Relaxed point defects in Hf2P2O9 (Cmce)

Each is one defect in a periodic cell, named by the atoms that it adds and removes. Nearby atoms may have rearranged, and its site needn't be the most stable one. Unless it was free, the lattice is the bulk crystal's, which may come from another functional.

One interstitial Hf atom (Hf17O72P16, charge +3, atomic moments summing to 0.8 μB), loosely relaxed in r2SCAN:
105
Lattice="6.6103 -8.6609 0 -6.6103 -8.6609 0 0 0 -11.8644" pbc="T T T"
O 0.158 -8.834 -11.438
Hf 3.381 -11.29 -11.204
Hf -0.043 -6.751 -11.205
Hf 0.014 -15.61 -11.114
Hf -3.335 -11.235 -11.124
O -1.171 -11.453 -10.932
O 1.175 -11.383 -10.898
O 4.438 -7.202 -10.925
O -4.454 -7.041 -10.881
O -2.115 -7.047 -10.91
O -1.162 -2.673 -10.851
O 1.162 -2.722 -10.876
O 2.104 -6.882 -10.817
O -3.255 -9.241 -10.411
O -0.051 -4.902 -10.411
O 2.88 -9.201 -10.332
O 0.01 -13.598 -10.221
P -0.025 -12.125 -10.148
P -3.287 -7.761 -10.136
P 3.231 -7.684 -10.101
P -0.002 -3.41 -10.114
Hf 0.837 -9.525 -9.6
O -0.017 -16.138 -9.162
O -3.274 -11.799 -9.169
O 3.234 -11.69 -9.179
O 0.018 -7.504 -9.196
O 0.092 -11.486 -8.741
O -3.268 -7.452 -8.667
O 3.355 -7.424 -8.637
O 0.011 -3.163 -8.642
P 0.005 -16.416 -7.683
P -3.277 -12.066 -7.684
P 3.295 -12.045 -7.702
P 0.034 -7.648 -7.658
O 0.143 -9.19 -7.542
O -3.307 -4.865 -7.459
O 3.356 -4.877 -7.385
O 0.016 -0.57 -7.409
O 1.171 -15.683 -6.95
O -2.098 -11.318 -6.966
O 4.461 -11.318 -6.968
O -1.159 -7.028 -6.958
O 1.185 -6.917 -6.978
O -1.149 -15.7 -6.913
O -4.44 -11.336 -6.945
O 2.12 -11.324 -6.948
Hf -3.335 -6.866 -6.695
Hf 0.012 -2.531 -6.691
Hf 3.355 -6.852 -6.638
Hf -0.004 -11.265 -6.54
O -0.005 -13.049 -5.998
O 3.248 -8.654 -5.956
O -0.005 -4.31 -5.952
O -3.282 -8.64 -5.948
Hf 0.013 -14.832 -5.174
Hf -3.317 -10.422 -5.21
Hf 3.334 -10.43 -5.201
Hf 0.007 -6.052 -5.183
O -2.143 -5.964 -4.96
O -1.157 -1.633 -4.951
O -1.147 -10.281 -4.931
O 1.164 -10.331 -4.898
O -4.476 -5.964 -4.949
O 4.49 -5.986 -4.912
O 2.159 -5.943 -4.933
O 1.173 -1.653 -4.938
O 0.025 -16.77 -4.453
O -3.243 -12.412 -4.486
O 3.299 -12.419 -4.493
O 0.047 -8.076 -4.541
P 0.016 -9.533 -4.202
P -3.306 -5.235 -4.212
P 3.329 -5.223 -4.191
P 0.01 -0.932 -4.194
O -0.007 -14.184 -3.213
O -3.287 -9.87 -3.239
O 3.33 -9.856 -3.229
O -0.004 -5.491 -3.248
O -0.004 -9.746 -2.698
O -3.308 -5.526 -2.73
O 3.314 -5.5 -2.708
O 0.001 -1.227 -2.718
P -3.305 -9.592 -1.767
P 3.284 -9.577 -1.757
P -0.017 -5.246 -1.776
P -0.007 -13.922 -1.739
O -0.003 -12.424 -1.463
O -3.336 -8.116 -1.478
O 3.207 -8.107 -1.453
O -0.047 -3.79 -1.43
O -1.169 -6.033 -1.052
O -1.16 -14.628 -0.963
O 1.158 -14.615 -0.978
O -4.446 -10.35 -1.02
O 2.125 -10.353 -1.031
O -2.106 -10.262 -1.006
O 4.457 -10.264 -0.972
O 1.135 -6.001 -1.026
Hf -0.023 -10.507 -0.847
Hf -3.334 -6.164 -0.799
Hf 3.31 -6.111 -0.784
Hf 0.02 -1.794 -0.777
O -6.562 -8.691 -0.007
O -3.262 -4.384 0.001
O 3.293 -4.353 -0.007

One interstitial P atom (Hf16O72P17, charge +5), loosely relaxed in r2SCAN:
105
Lattice="6.6103 -8.6609 0 -6.6103 -8.6609 0 0 0 -11.8644" pbc="T T T"
O -3.285 -4.485 -11.801
Hf 0.086 -15.574 -11.074
Hf 3.356 -11.481 -11.028
Hf -3.321 -11.109 -10.992
O 2.106 -7.158 -10.99
Hf -0.171 -6.591 -11.008
O -1.164 -11.351 -10.875
O 1.161 -11.401 -10.938
O -2.121 -7.065 -10.898
O -4.449 -7.045 -10.888
O 4.448 -6.973 -10.798
O -1.181 -2.615 -10.835
O 1.166 -2.609 -10.829
O 2.982 -9.163 -10.684
O -0.036 -13.573 -10.455
O -3.275 -9.199 -10.357
O -0.012 -4.78 -10.369
P -0.001 -12.105 -10.122
P -3.303 -7.722 -10.087
P 0.002 -3.272 -10.062
P 3.356 -7.65 -10.045
O 0.004 -16.176 -9.168
O 0.029 -7.382 -9.178
O -3.324 -11.811 -9.143
O 3.316 -11.781 -9.12
O 0.036 -11.806 -8.664
O 3.23 -7.671 -8.607
O -3.277 -7.394 -8.643
O -0.01 -3.068 -8.6
P -0.004 -16.432 -7.671
P -3.308 -12.112 -7.656
P 0.016 -7.733 -7.675
P 3.314 -12.105 -7.629
O 0.028 -9.219 -7.479
O -3.293 -4.913 -7.409
O 3.307 -4.941 -7.447
O -0.021 -0.578 -7.375
O -1.181 -15.671 -6.98
O 1.163 -15.688 -6.953
O -4.466 -11.39 -6.908
O -2.138 -11.376 -6.941
O 2.148 -11.354 -6.934
O 4.473 -11.358 -6.916
O -1.153 -7.027 -6.931
O 1.183 -7.01 -6.941
Hf -0.013 -11.206 -6.674
Hf -3.301 -6.885 -6.641
Hf 3.309 -6.864 -6.577
Hf 0.02 -2.549 -6.597
O 0 -12.977 -5.945
O -3.305 -8.662 -5.933
O 3.318 -8.663 -5.935
O 0 -4.348 -5.922
Hf 0.02 -14.776 -5.269
Hf 3.308 -10.46 -5.289
Hf -3.302 -10.44 -5.226
Hf -0.013 -6.118 -5.193
O 4.473 -5.967 -4.951
O -4.466 -5.935 -4.959
O -1.153 -10.297 -4.936
O 1.182 -10.314 -4.927
O 2.148 -5.97 -4.935
O -2.138 -5.948 -4.927
O -1.182 -1.653 -4.886
O 1.162 -1.637 -4.916
O -0.02 -16.746 -4.492
O -3.292 -12.412 -4.457
O 3.306 -12.383 -4.42
O 0.029 -8.106 -4.388
P 0.016 -9.591 -4.192
P -3.308 -5.213 -4.211
P 3.314 -5.22 -4.239
P -0.004 -0.892 -4.196
O -0.009 -14.256 -3.267
O 3.229 -9.65 -3.26
O -3.279 -9.931 -3.224
O 0.039 -5.519 -3.202
O 0.03 -9.943 -2.689
O -3.324 -5.514 -2.724
O 3.315 -5.545 -2.748
O 0.006 -1.149 -2.699
P 0.003 -14.053 -1.805
P 3.357 -9.674 -1.823
P -3.303 -9.605 -1.78
P 0 -5.22 -1.745
O -0.008 -12.546 -1.496
O -3.273 -8.127 -1.509
O -0.036 -3.752 -1.413
O 2.981 -8.163 -1.182
O 4.449 -10.353 -1.072
O -1.181 -14.71 -1.033
O 1.166 -14.72 -1.039
O -4.449 -10.28 -0.978
O -2.121 -10.262 -0.97
O -1.164 -5.974 -0.993
Hf -0.17 -10.735 -0.86
O 2.107 -10.168 -0.876
Hf -3.321 -6.216 -0.876
O 1.161 -5.923 -0.927
Hf 3.356 -5.844 -0.839
Hf 0.086 -1.751 -0.794
O -3.285 -12.841 -0.066
O 0.475 -8.663 -0.001
P 1.983 -8.664 -0.001
O 6.477 -8.663 0

One interstitial P atom (Hf16O72P17, charge +4, atomic moments summing to 0.7 μB), loosely relaxed in r2SCAN:
105
Lattice="6.6103 -8.6609 0 -6.6103 -8.6609 0 0 0 -11.8644" pbc="T T T"
O 6.495 -8.653 -11.849
O -3.276 -4.452 -11.772
P 1.886 -8.729 -11.739
Hf 0.059 -15.546 -11.089
Hf 3.335 -11.393 -11.061
Hf -3.33 -11.12 -11.036
Hf -0.172 -6.629 -11.003
O -1.18 -11.345 -10.896
O 1.143 -11.348 -10.927
O 2.112 -7.36 -10.865
O -2.133 -7.076 -10.906
O -4.462 -7.022 -10.867
O -1.169 -2.674 -10.869
O 4.431 -6.801 -10.814
O 1.168 -2.631 -10.839
O -0.01 -13.543 -10.468
O 3.601 -9.182 -10.473
O -3.313 -9.205 -10.364
O 0.02 -4.818 -10.35
P -0.012 -12.076 -10.133
P -3.318 -7.728 -10.09
P 0.004 -3.305 -10.077
P 3.54 -7.729 -10.011
O -0.051 -16.14 -9.167
O -3.328 -11.808 -9.162
O -0.018 -7.402 -9.167
O 3.29 -11.789 -9.141
O 0.001 -11.788 -8.671
O 3.34 -7.499 -8.589
O -3.264 -7.407 -8.641
O -0.021 -3.076 -8.614
P -0.003 -16.414 -7.674
P -3.314 -12.086 -7.672
P 3.305 -12.089 -7.651
P 0.011 -7.725 -7.662
O 0.037 -9.208 -7.452
O -3.285 -4.899 -7.404
O 3.307 -4.906 -7.421
O -0.002 -0.563 -7.393
O 1.175 -15.669 -6.974
O -2.149 -11.344 -6.955
O 1.179 -6.984 -6.951
O -1.16 -15.668 -6.936
O -4.475 -11.363 -6.925
O 2.138 -11.351 -6.938
O 4.463 -11.336 -6.935
O -1.154 -7.019 -6.913
Hf -0.018 -11.203 -6.682
Hf -3.293 -6.871 -6.642
Hf 3.317 -6.842 -6.591
Hf 0.005 -2.537 -6.616
O 3.295 -8.649 -5.952
O -0.009 -12.974 -5.948
O -3.321 -8.65 -5.924
O -0.005 -4.327 -5.909
Hf 0.028 -14.772 -5.266
Hf 3.301 -10.435 -5.28
Hf -3.316 -10.435 -5.223
Hf 0.001 -6.101 -5.179
O -1.17 -10.282 -4.973
O -4.454 -5.931 -4.958
O 1.168 -10.312 -4.926
O 2.151 -5.952 -4.934
O 4.48 -5.961 -4.933
O -2.125 -5.935 -4.907
O -1.181 -1.634 -4.916
O 1.156 -1.644 -4.918
O 0.001 -16.745 -4.488
O -3.282 -12.412 -4.414
O 3.307 -12.374 -4.428
O 0.02 -8.097 -4.423
P -0.008 -9.58 -4.217
P -3.301 -5.201 -4.203
P 3.318 -5.227 -4.21
P -0.008 -0.893 -4.197
O 0.027 -14.254 -3.275
O 3.294 -9.642 -3.275
O -3.298 -9.891 -3.228
O 0.085 -5.558 -3.167
O -0.052 -9.926 -2.727
O 3.301 -5.592 -2.727
O -3.321 -5.49 -2.714
O -0.011 -1.164 -2.705
P -0.008 -14.05 -1.812
P 3.252 -9.801 -1.828
P -3.328 -9.574 -1.777
P 0.034 -5.234 -1.713
O -0.101 -12.553 -1.507
O -3.313 -8.095 -1.501
O 0.022 -3.763 -1.411
O -1.176 -14.759 -1.071
O 2.063 -10.542 -1.135
O 4.423 -10.373 -1.068
O 2.853 -8.326 -1.135
O 1.165 -14.674 -1.023
O -4.474 -10.268 -0.987
O -2.142 -10.236 -0.976
O -1.152 -5.959 -0.973
Hf -0.162 -10.72 -0.898
O 1.178 -5.949 -0.865
Hf -3.322 -6.168 -0.846
Hf 3.359 -5.906 -0.801
Hf 0.033 -1.747 -0.784
O 0.38 -8.624 -0.152
O -3.28 -12.86 -0.111

O in place of one Hf atom (Hf15O73P16, charge -2, atomic moments summing to 1.7 μB), loosely relaxed in r2SCAN:
104
Lattice="6.6103 -8.6609 0 -6.6103 -8.6609 0 0 0 -11.8644" pbc="T T T"
O -6.602 -8.669 -11.77
O -0.002 -16.145 -11.47
Hf -3.259 -11.178 -11.099
Hf 3.26 -11.178 -11.099
Hf 0 -6.893 -11.128
O -1.161 -11.282 -10.852
O 1.162 -11.283 -10.852
O -4.368 -6.974 -10.924
O 4.368 -6.975 -10.924
O -1.154 -2.679 -10.879
O 1.155 -2.68 -10.879
O -2.053 -7.019 -10.808
O 2.053 -7.018 -10.807
O -3.287 -9.203 -10.399
O 3.285 -9.203 -10.399
O -0.001 -4.874 -10.356
O -0.001 -13.513 -10.309
P 0 -12.075 -10.097
P -3.288 -7.704 -10.142
P 3.287 -7.704 -10.142
P 0 -3.398 -10.101
O 0 -7.516 -9.154
O 0 -16.4 -9.097
O -3.326 -11.78 -9.138
O 3.327 -11.78 -9.139
O 0 -11.614 -8.641
O -3.303 -7.459 -8.641
O 3.303 -7.458 -8.642
O 0.001 -3.066 -8.634
P -3.31 -12.068 -7.662
P 3.31 -12.067 -7.662
P 0 -7.742 -7.677
P 0 -16.46 -7.647
O -3.303 -4.883 -7.385
O 3.303 -4.883 -7.384
O -0.001 -9.201 -7.32
O -0.001 -0.573 -7.111
O -1.164 -6.999 -6.951
O 1.164 -7 -6.951
O -1.162 -15.691 -6.884
O 1.163 -15.693 -6.883
O -4.476 -11.345 -6.915
O -2.15 -11.335 -6.922
O 2.151 -11.335 -6.922
O 4.477 -11.345 -6.915
Hf 0 -11.203 -6.693
Hf -3.338 -6.892 -6.697
Hf 3.339 -6.893 -6.697
Hf 0 -2.536 -6.643
O 0 -13.012 -6.023
O -3.292 -8.667 -5.922
O 3.293 -8.667 -5.922
O 0 -4.335 -5.907
Hf 0 -14.759 -5.197
Hf -3.304 -10.44 -5.176
Hf 3.305 -10.44 -5.176
Hf 0 -6.137 -5.226
O -2.133 -5.977 -4.978
O 2.133 -5.976 -4.978
O -1.166 -10.328 -4.899
O 1.167 -10.329 -4.9
O -4.453 -5.981 -4.917
O 4.453 -5.982 -4.916
O -1.167 -1.672 -4.856
O 1.168 -1.672 -4.857
O -3.314 -12.435 -4.51
O 3.316 -12.435 -4.51
O 0.001 -8.12 -4.48
O 0.001 -16.761 -4.389
P 0.001 -9.593 -4.169
P -3.276 -5.252 -4.197
P 3.276 -5.252 -4.197
P 0 -0.92 -4.152
O 0 -14.002 -3.336
O -3.325 -9.879 -3.209
O 3.326 -9.88 -3.209
O 0 -5.562 -3.24
O 0 -9.843 -2.69
O -3.18 -5.508 -2.731
O 3.178 -5.507 -2.731
O 0.001 -1.209 -2.659
P 0 -13.868 -1.806
P 0 -5.329 -1.759
P -3.315 -9.555 -1.737
P 3.316 -9.555 -1.737
O 0.001 -12.385 -1.454
O -3.278 -8.081 -1.493
O 3.278 -8.08 -1.495
O 0 -3.806 -1.507
O 1.25 -14.55 -1.268
O -1.251 -14.549 -1.269
O -2.169 -10.308 -1.001
O 2.17 -10.308 -1.001
O -4.51 -10.249 -0.985
O 4.511 -10.247 -0.985
O -1.17 -5.978 -0.999
O 1.169 -5.978 -0.999
Hf 0.001 -1.979 -0.79
Hf 0.001 -10.461 -0.709
Hf -3.421 -6.082 -0.715
Hf 3.42 -6.082 -0.715
O 0 -8.648 -0.044
O -3.261 -4.274 -0.018
O 3.262 -4.274 -0.018

O in place of one Hf atom (Hf15O73P16, charge -4), loosely relaxed in r2SCAN:
104
Lattice="6.6103 -8.6609 0 -6.6103 -8.6609 0 0 0 -11.8644" pbc="T T T"
O 3.321 -4.465 -11.799
O -3.278 -4.337 -11.787
Hf -3.29 -11.351 -11.153
Hf 3.261 -11.202 -11.109
Hf 0.015 -6.895 -11.139
O -4.39 -7.17 -10.98
O -1.147 -11.42 -10.927
O 1.157 -11.271 -10.831
O -2.072 -7.03 -10.797
O 1.156 -2.667 -10.814
O -1.176 -2.635 -10.816
O 4.315 -6.969 -10.739
O 1.935 -7.224 -10.624
O -3.153 -9.308 -10.383
O 3.353 -9.269 -10.341
O -0.044 -4.87 -10.35
O 0.127 -13.524 -10.153
P -3.277 -7.811 -10.165
P 0.021 -12.077 -10.066
P 3.236 -7.779 -10.056
P -0.022 -3.394 -10.095
O 0.009 -16.368 -9.134
O -3.299 -11.832 -9.127
O 3.285 -11.799 -9.111
O -0.103 -7.506 -9.102
O -3.324 -7.522 -8.654
O -0.069 -11.519 -8.641
O -0.026 -3.112 -8.607
O 3.269 -7.581 -8.535
P -0.009 -16.473 -7.689
P -3.32 -12.102 -7.654
P 3.279 -12.081 -7.641
P -0.021 -7.72 -7.633
O -3.334 -4.898 -7.355
O 3.28 -4.913 -7.351
O 0.011 -9.181 -7.258
O -0.024 -0.599 -7.174
O -1.164 -15.71 -6.899
O 1.159 -15.724 -6.893
O -4.489 -11.369 -6.921
O -2.17 -11.373 -6.886
O 4.446 -11.366 -6.89
O 2.123 -11.344 -6.894
O -1.184 -6.992 -6.894
O 1.148 -6.963 -6.92
Hf -0.025 -11.2 -6.676
Hf -3.333 -6.925 -6.722
Hf 3.33 -6.92 -6.666
Hf -0.03 -2.543 -6.656
O 0.01 -13.024 -6.043
O -3.298 -8.697 -5.912
O 3.26 -8.685 -5.857
O 0.01 -4.326 -5.879
Hf 0.029 -14.787 -5.22
Hf -3.338 -10.475 -5.164
Hf 3.269 -10.46 -5.119
Hf 0.01 -6.104 -5.131
O -2.119 -5.973 -4.957
O -1.196 -10.327 -4.886
O 1.128 -10.347 -4.857
O -4.43 -6.027 -4.93
O 2.157 -6.011 -4.893
O 4.49 -5.989 -4.937
O -1.202 -1.672 -4.87
O 1.141 -1.679 -4.917
O 3.285 -12.46 -4.473
O -0.01 -8.112 -4.518
O -0.008 -16.786 -4.417
O -3.308 -12.474 -4.427
P -0.037 -9.575 -4.155
P -3.275 -5.284 -4.176
P -0.016 -0.945 -4.157
P 3.333 -5.302 -4.141
O 0.109 -14.009 -3.375
O -3.384 -9.921 -3.21
O 3.229 -9.841 -3.177
O 0.002 -5.521 -3.175
O -0.086 -9.74 -2.672
O -3.181 -5.56 -2.719
O 3.365 -5.638 -2.692
O 0.017 -1.295 -2.707
P 0.293 -13.587 -1.907
O 0.693 -12.123 -1.815
P -3.298 -9.621 -1.727
P 3.272 -9.547 -1.69
P -0.012 -5.251 -1.667
O -3.162 -8.152 -1.493
O 3.279 -8.076 -1.421
O -0.038 -3.75 -1.424
O 1.331 -14.467 -1.253
O -1.072 -13.635 -1.234
O -0.796 -16.022 -1.063
O -2.162 -10.462 -1.061
O 4.404 -10.394 -1.029
O -1.219 -5.953 -0.973
O -4.484 -10.27 -0.945
O 2.114 -10.194 -0.9
O 1.115 -5.974 -0.919
Hf -0.012 -10.47 -0.701
Hf 4.073 -6.22 -0.739
Hf -3.386 -6.145 -0.653
Hf -0.049 -1.741 -0.702
O 6.218 -8.565 -0.452
O -0.098 -8.676 -0.04

O in place of one Hf atom (Hf15O73P16, charge -1, atomic moments summing to 2.6 μB), loosely relaxed in r2SCAN:
104
Lattice="6.6103 -8.6609 0 -6.6103 -8.6609 0 0 0 -11.8644" pbc="T T T"
O 0.006 -0.034 -11.781
O -0.001 -16.16 -11.536
Hf -3.286 -11.186 -11.104
Hf 3.286 -11.186 -11.104
Hf 0 -6.894 -11.121
O -4.371 -6.984 -10.912
O 4.372 -6.985 -10.913
O -1.151 -2.679 -10.885
O 1.152 -2.68 -10.885
O -1.162 -11.317 -10.843
O 1.163 -11.318 -10.844
O -2.057 -7.023 -10.805
O 2.057 -7.021 -10.805
O -3.284 -9.211 -10.392
O 3.281 -9.211 -10.392
O -0.001 -4.878 -10.364
O -0.001 -13.538 -10.304
P 0 -12.051 -10.092
P -3.285 -7.712 -10.133
P 3.285 -7.712 -10.133
P 0 -3.405 -10.107
O 0 -7.509 -9.151
O 0 -16.229 -9.098
O -3.321 -11.779 -9.142
O 3.322 -11.779 -9.142
O 0.001 -11.706 -8.624
O -3.308 -7.465 -8.631
O 3.309 -7.464 -8.632
O 0 -3.07 -8.641
P -3.306 -12.065 -7.666
P 3.307 -12.065 -7.666
P 0 -7.753 -7.679
P 0 -16.397 -7.613
O -3.311 -4.88 -7.386
O 3.311 -4.881 -7.386
O 0 -9.22 -7.348
O -0.001 -0.553 -7.285
O -1.163 -15.675 -6.869
O 1.163 -15.676 -6.87
O -4.474 -11.34 -6.922
O -2.145 -11.331 -6.926
O 2.146 -11.331 -6.926
O 4.475 -11.341 -6.923
O -1.162 -7.014 -6.944
O 1.162 -7.015 -6.944
Hf 0 -11.196 -6.651
Hf -3.31 -6.883 -6.687
Hf 3.311 -6.884 -6.687
Hf 0 -2.554 -6.653
O 0 -13.005 -6.002
O -3.297 -8.66 -5.918
O 3.298 -8.66 -5.918
O 0 -4.332 -5.928
Hf -3.303 -10.439 -5.181
Hf 3.304 -10.439 -5.181
Hf 0 -6.138 -5.224
Hf 0 -14.734 -5.143
O -2.128 -5.967 -4.975
O 2.128 -5.967 -4.975
O -1.164 -10.324 -4.901
O 1.165 -10.325 -4.901
O -4.451 -5.975 -4.905
O 4.451 -5.975 -4.905
O -1.161 -1.64 -4.907
O 1.161 -1.64 -4.907
O -3.322 -12.428 -4.503
O 3.324 -12.428 -4.503
O 0.001 -8.114 -4.487
O 0.001 -16.748 -4.401
P 0.001 -9.584 -4.172
P -3.273 -5.245 -4.187
P 3.273 -5.245 -4.187
P 0 -0.908 -4.17
O 0.001 -13.991 -3.306
O -3.329 -9.88 -3.213
O 3.33 -9.88 -3.213
O 0 -5.577 -3.244
O 0 -9.831 -2.692
O -3.178 -5.506 -2.722
O 3.177 -5.505 -2.722
O 0.001 -1.223 -2.686
P 0 -13.866 -1.776
P 0 -5.35 -1.762
P -3.316 -9.56 -1.741
P 3.317 -9.56 -1.741
O -3.286 -8.086 -1.488
O 3.286 -8.086 -1.49
O 0 -3.827 -1.512
O 0 -12.386 -1.419
O -1.25 -14.546 -1.242
O 1.25 -14.546 -1.241
O -4.514 -10.257 -0.992
O -2.17 -10.311 -0.997
O 2.171 -10.311 -0.997
O 4.515 -10.255 -0.992
O -1.168 -5.999 -1
O 1.168 -5.999 -1
Hf 0 -2.007 -0.816
Hf 0 -10.452 -0.732
Hf -3.407 -6.088 -0.708
Hf 3.407 -6.088 -0.708
O 0.001 -8.669 -0.01
O -3.259 -4.281 -0.009
O 3.26 -4.282 -0.008

O in place of one Hf atom (Hf15O73P16, charge -3, atomic moments summing to 0.8 μB), loosely relaxed in r2SCAN:
104
Lattice="6.6103 -8.6609 0 -6.6103 -8.6609 0 0 0 -11.8644" pbc="T T T"
O -3.296 -12.948 -11.862
O -3.262 -4.285 -11.863
O 0.146 -0.217 -11.306
Hf -3.28 -11.182 -11.111
Hf 3.264 -11.183 -11.108
Hf -0.001 -6.885 -11.134
O 4.398 -7.06 -10.954
O 1.151 -11.29 -10.865
O -4.397 -6.983 -10.925
O 1.169 -2.744 -10.856
O -1.167 -11.214 -10.835
O -2.071 -7.046 -10.808
O 2.073 -6.99 -10.783
O -1.17 -2.679 -10.833
O -3.322 -9.213 -10.376
O 3.223 -9.22 -10.363
O -0.084 -13.475 -10.297
O -0.053 -4.901 -10.344
P -0.024 -12.04 -10.09
P -3.322 -7.71 -10.14
P 3.302 -7.717 -10.138
P -0.01 -3.421 -10.106
O -0.003 -16.164 -9.078
O -3.293 -11.79 -9.141
O 3.285 -11.794 -9.14
O 0.001 -7.52 -9.146
O 0.016 -11.575 -8.632
O -3.324 -7.449 -8.635
O 3.344 -7.448 -8.635
O 0.011 -3.114 -8.628
P 0.001 -16.414 -7.656
P -3.297 -12.068 -7.667
P 3.298 -12.068 -7.665
P 0.002 -7.727 -7.665
O -3.315 -4.88 -7.372
O 3.315 -4.88 -7.373
O 0.002 -9.184 -7.293
O 0.001 -0.571 -7.244
O -4.464 -11.337 -6.935
O -2.141 -11.333 -6.92
O 2.148 -11.332 -6.911
O 4.47 -11.339 -6.941
O -1.161 -6.976 -6.946
O 1.168 -6.977 -6.949
O -1.16 -15.71 -6.819
O 1.166 -15.71 -6.823
Hf 0.003 -11.202 -6.675
Hf -3.337 -6.884 -6.688
Hf 3.344 -6.882 -6.689
Hf 0.003 -2.521 -6.677
O 0.002 -13.011 -6.011
O -3.26 -8.664 -5.923
O 3.263 -8.663 -5.919
O 0.003 -4.308 -5.898
Hf 0.003 -14.759 -5.165
Hf -3.305 -10.443 -5.181
Hf 3.309 -10.441 -5.177
Hf 0.004 -6.097 -5.192
O -2.124 -5.969 -4.963
O 2.131 -5.968 -4.964
O -1.169 -1.633 -4.951
O -1.166 -10.32 -4.898
O 1.17 -10.32 -4.889
O -4.448 -5.98 -4.896
O 4.454 -5.98 -4.89
O 1.172 -1.634 -4.946
O -3.314 -12.433 -4.501
O 3.322 -12.433 -4.503
O 0.002 -8.105 -4.491
O 0.002 -16.77 -4.359
P 0 -9.578 -4.171
P 3.275 -5.25 -4.178
P -3.271 -5.25 -4.181
P 0 -0.941 -4.18
O 0.008 -14.006 -3.317
O -3.339 -9.888 -3.216
O 3.352 -9.893 -3.209
O 0.007 -5.54 -3.207
O -0.004 -1.372 -2.75
O -0.007 -9.817 -2.692
O -3.178 -5.505 -2.717
O 3.175 -5.505 -2.714
P -0.007 -13.86 -1.783
P -3.318 -9.562 -1.741
P 3.296 -9.562 -1.736
P -0.006 -5.279 -1.715
O -0.035 -12.367 -1.46
O -3.288 -8.085 -1.509
O 3.22 -8.086 -1.51
O -0.031 -3.786 -1.444
O -1.252 -14.544 -1.257
O 1.252 -14.5 -1.236
O -4.491 -10.267 -0.982
O -2.16 -10.297 -1.009
O 2.147 -10.331 -1.023
O 4.474 -10.234 -0.953
O -1.173 -5.994 -0.985
O 1.169 -5.959 -0.967
O -0.034 -17.066 -0.682
Hf -0.006 -10.453 -0.711
Hf -3.434 -6.095 -0.69
Hf 3.438 -6.102 -0.687
Hf -0.008 -1.837 -0.743
O 0.026 -8.646 -0.034

O in place of one Hf atom (Hf15O73P16, charge +1, atomic moments summing to 0.9 μB), loosely relaxed in r2SCAN:
104
Lattice="6.6103 -8.6609 0 -6.6103 -8.6609 0 0 0 -11.8644" pbc="T T T"
O 0.001 -8.649 -11.842
O 0.027 -16.082 -11.366
Hf -3.325 -11.193 -11.112
Hf 3.318 -11.189 -11.108
Hf 0.004 -6.858 -11.109
O -2.101 -7.066 -10.855
O 2.099 -7.046 -10.851
O 4.399 -6.923 -10.864
O -1.148 -2.666 -10.894
O 1.143 -2.685 -10.902
O -1.171 -11.283 -10.834
O 1.163 -11.306 -10.842
O -4.39 -6.875 -10.833
O -3.425 -9.191 -10.44
O 3.367 -9.201 -10.422
O -0.018 -4.868 -10.355
O -0.028 -13.494 -10.16
P -0.007 -11.952 -10.088
P -3.311 -7.721 -10.116
P 3.307 -7.721 -10.122
P -0.006 -3.391 -10.1
O 0.002 -7.469 -9.159
O 0.001 -16.673 -9.081
O -3.315 -11.757 -9.148
O 3.313 -11.768 -9.148
O 0.002 -11.744 -8.608
O -3.255 -7.502 -8.625
O 3.272 -7.485 -8.632
O 0.002 -3.037 -8.642
P -3.302 -12.064 -7.67
P 3.303 -12.069 -7.669
P 0.003 -7.771 -7.69
P 0.004 -16.427 -7.563
O 0.002 -9.253 -7.422
O -3.317 -4.888 -7.406
O 3.319 -4.884 -7.41
O 0.003 -0.567 -7.184
O -1.166 -15.643 -6.965
O 1.176 -15.643 -6.968
O -4.474 -11.35 -6.921
O 4.476 -11.352 -6.924
O -2.14 -11.328 -6.929
O 2.142 -11.33 -6.928
O -1.157 -7.057 -6.932
O 1.164 -7.058 -6.934
Hf -3.285 -6.882 -6.68
Hf 3.293 -6.879 -6.685
Hf 0.001 -11.192 -6.6
Hf 0.001 -2.62 -6.625
O 0.002 -13.009 -6.004
O -3.332 -8.658 -5.914
O 3.336 -8.656 -5.918
O 0.002 -4.383 -5.943
Hf -3.316 -10.444 -5.182
Hf 3.317 -10.442 -5.185
Hf 0.005 -6.167 -5.215
Hf 0.002 -14.721 -5.125
O -2.128 -5.978 -4.977
O 2.135 -5.977 -4.976
O -1.163 -10.317 -4.907
O 1.165 -10.316 -4.907
O -4.46 -5.986 -4.915
O 4.466 -5.985 -4.916
O -1.16 -1.663 -4.894
O 1.162 -1.666 -4.889
O 0.004 -16.753 -4.459
O -3.308 -12.434 -4.505
O 3.314 -12.434 -4.51
O 0.001 -8.116 -4.463
P 0.001 -9.586 -4.173
P -3.278 -5.247 -4.208
P 3.284 -5.249 -4.203
P 0 -0.91 -4.178
O 0.003 -13.959 -3.295
O -3.315 -9.868 -3.209
O 3.319 -9.877 -3.209
O 0.004 -5.591 -3.239
O -0.001 -9.85 -2.695
O -3.188 -5.51 -2.736
O 3.197 -5.513 -2.732
O -0.005 -1.177 -2.683
P 0 -13.858 -1.767
P 0 -5.351 -1.765
P -3.333 -9.556 -1.738
P 3.324 -9.556 -1.74
O -3.34 -8.082 -1.465
O 3.311 -8.081 -1.477
O -0.011 -3.824 -1.528
O -0.01 -12.391 -1.363
O -1.234 -14.563 -1.222
O 1.243 -14.546 -1.22
O -4.534 -10.265 -1.004
O -2.179 -10.284 -0.976
O 2.174 -10.293 -0.981
O 4.529 -10.247 -0.993
O -1.17 -5.993 -0.995
O 1.172 -5.979 -0.989
Hf -0.002 -10.424 -0.766
Hf -3.392 -6.077 -0.766
Hf 3.4 -6.086 -0.756
Hf -0.004 -2.017 -0.843
O 0.036 -17.135 -0.098
O -3.334 -12.95 -0.012
O -3.259 -4.287 -0.015
